Relaxed crystal structures

TlHf3S6 (P-3m1), relaxed in r2SCAN+rVV10:
{"group": "P-3m1", "cell": {"a": 3.605, "c": 20.114}, "sites": [["Tl", "1a", 0, 0, 0], ["Hf", "1b", 0, 0, 0.5], ["Hf", "2c", 0, 0, 0.208], ["S", "2d", "1/3", "2/3", 0.1332], ["S", "2d", "1/3", "2/3", 0.4279], ["S", "2d", "1/3", "2/3", 0.7207]]}

TlTaS2 (P-6m2), relaxed in r2SCAN+rVV10:
{"group": "P-6m2", "cell": {"a": 3.326, "c": 9.114}, "sites": [["Tl", "1a", 0, 0, 0], ["Ta", "1d", "1/3", "2/3", 0.5], ["S", "2g", 0, 0, 0.3301]]}

Pd5TlTe2 (I4/mmm), relaxed in r2SCAN+rVV10:
{"group": "I4/mmm", "cell": {"a": 3.996, "c": 19.731}, "sites": [["Tl", "2a", 0, 0, 0], ["Pd", "2b", 0, 0, 0.5], ["Pd", "8g", 0, 0.5, 0.1059], ["Te", "4e", 0, 0, 0.1941]]}

Pd5TlTe (P4/mmm), relaxed in r2SCAN+rVV10:
{"group": "P4/mmm", "cell": {"a": 3.956, "c": 7.928}, "sites": [["Tl", "1a", 0, 0, 0], ["Pd", "1c", 0.5, 0.5, 0], ["Pd", "4i", 0, 0.5, 0.2699], ["Te", "1b", 0, 0, 0.5]]}

Pd5TlAs (P4/mmm), relaxed in r2SCAN+rVV10:
{"group": "P4/mmm", "cell": {"a": 3.985, "c": 7.254}, "sites": [["Tl", "1a", 0, 0, 0], ["Pd", "1c", 0.5, 0.5, 0], ["Pd", "4i", 0, 0.5, 0.295], ["As", "1b", 0, 0, 0.5]]}

Pd5TlTe2 (I4/mmm), relaxed in r2SCAN+rVV10:
{"group": "I4/mmm", "cell": {"a": 4.059, "c": 19.751}, "sites": [["Pd", "2a", 0, 0, 0], ["Tl", "2b", 0, 0, 0.5], ["Pd", "8g", 0, 0.5, 0.1018], ["Te", "4e", 0, 0, 0.1854]]}

Cu7TlS (P4/nmm), relaxed in r2SCAN+rVV10:
{"group": "P4/nmm", "origin": 1, "cell": {"a": 3.616, "c": 19.515}, "sites": [["Cu", "2c", 0, 0.5, 0.0003], ["Cu", "4f", 0, 0, 0.089], ["Cu", "2c", 0, 0.5, 0.1784], ["Cu", "2c", 0, 0.5, 0.8219], ["Cu", "4f", 0, 0, 0.269], ["S", "2c", 0, 0.5, 0.3477], ["Tl", "2c", 0, 0.5, 0.5693]]}

Ag5TlSe (P4/nmm), relaxed in r2SCAN+rVV10:
{"group": "P4/nmm", "origin": 1, "cell": {"a": 4.124, "c": 16.65}, "sites": [["Ag", "2a", 0, 0, 0], ["Ag", "2c", 0, 0.5, 0.1198], ["Ag", "2c", 0, 0.5, 0.8807], ["Ag", "4f", 0, 0, 0.2402], ["Se", "2c", 0, 0.5, 0.3517], ["Tl", "2c", 0, 0.5, 0.5731]]}

Ag5TlSe (P4/nmm), relaxed in rev-vdW-DF2:
{"group": "P4/nmm", "origin": 1, "cell": {"a": 4.159, "c": 16.68}, "sites": [["Ag", "2a", 0, 0, 0], ["Ag", "2c", 0, 0.5, 0.1203], ["Ag", "2c", 0, 0.5, 0.8801], ["Ag", "4f", 0, 0, 0.2411], ["Se", "2c", 0, 0.5, 0.3522], ["Tl", "2c", 0, 0.5, 0.5736]]}

Ag7TlSe (P4/nmm), relaxed in r2SCAN+rVV10:
{"group": "P4/nmm", "origin": 1, "cell": {"a": 4.102, "c": 20.823}, "sites": [["Ag", "2c", 0, 0.5, 0.0002], ["Ag", "4f", 0, 0, 0.0966], ["Ag", "2c", 0, 0.5, 0.1937], ["Ag", "2c", 0, 0.5, 0.8067], ["Ag", "4f", 0, 0, 0.2908], ["Se", "2c", 0, 0.5, 0.3809], ["Tl", "2c", 0, 0.5, 0.5577]]}

Ag8TlSe (Cmcm), relaxed in r2SCAN+rVV10:
{"group": "Cmcm", "cell": {"a": 4.074, "b": 45.904, "c": 4.109}, "sites": [["Ag", "4c", 0, 0.0221, 0.25], ["Ag", "4c", 0, 0.478, 0.25], ["Ag", "4c", 0, 0.9339, 0.25], ["Ag", "4c", 0, 0.5661, 0.25], ["Ag", "4c", 0, 0.1105, 0.25], ["Ag", "4c", 0, 0.3897, 0.25], ["Ag", "4c", 0, 0.8452, 0.25], ["Ag", "4c", 0, 0.6546, 0.25], ["Se", "4c", 0, 0.1958, 0.25], ["Tl", "4c", 0, 0.2763, 0.25]]}

Ag6TlSe (Cmcm), relaxed in r2SCAN+rVV10:
{"group": "Cmcm", "cell": {"a": 4.095, "b": 37.705, "c": 4.104}, "sites": [["Ag", "4c", 0, 0.9735, 0.25], ["Ag", "4c", 0, 0.5268, 0.25], ["Ag", "4c", 0, 0.0804, 0.25], ["Ag", "4c", 0, 0.4198, 0.25], ["Ag", "4c", 0, 0.8658, 0.25], ["Ag", "4c", 0, 0.6341, 0.25], ["Se", "4c", 0, 0.184, 0.25], ["Tl", "4c", 0, 0.282, 0.25]]}

Ag7TlSe (I4/mmm), relaxed in r2SCAN+rVV10:
{"group": "I4/mmm", "cell": {"a": 4.089, "c": 41.838}, "sites": [["Ag", "2a", 0, 0, 0], ["Ag", "2b", 0, 0, 0.5], ["Ag", "8g", 0, 0.5, 0.0484], ["Ag", "4e", 0, 0, 0.0972], ["Ag", "4e", 0, 0, 0.403], ["Ag", "8g", 0, 0.5, 0.1457], ["Se", "4e", 0, 0, 0.1908], ["Tl", "4e", 0, 0, 0.2787]]}

Ag7TlSe (P4/nmm), relaxed in r2SCAN+rVV10:
{"group": "P4/nmm", "origin": 1, "cell": {"a": 4.094, "c": 41.864}, "sites": [["Ag", "2a", 0, 0, 0], ["Ag", "2c", 0, 0.5, 0.0485], ["Ag", "2c", 0, 0.5, 0.9515], ["Ag", "4f", 0, 0, 0.0969], ["Ag", "2c", 0, 0.5, 0.1454], ["Ag", "2c", 0, 0.5, 0.8547], ["Ag", "4f", 0, 0, 0.1936], ["Ag", "2c", 0, 0.5, 0.2423], ["Ag", "2c", 0, 0.5, 0.7579], ["Ag", "4f", 0, 0, 0.2907], ["Ag", "2b", 0, 0, 0.5], ["Se", "2c", 0, 0.5, 0.3357], ["Se", "2c", 0, 0.5, 0.5446], ["Tl", "2c", 0, 0.5, 0.6337], ["Tl", "2c", 0, 0.5, 0.4249]]}
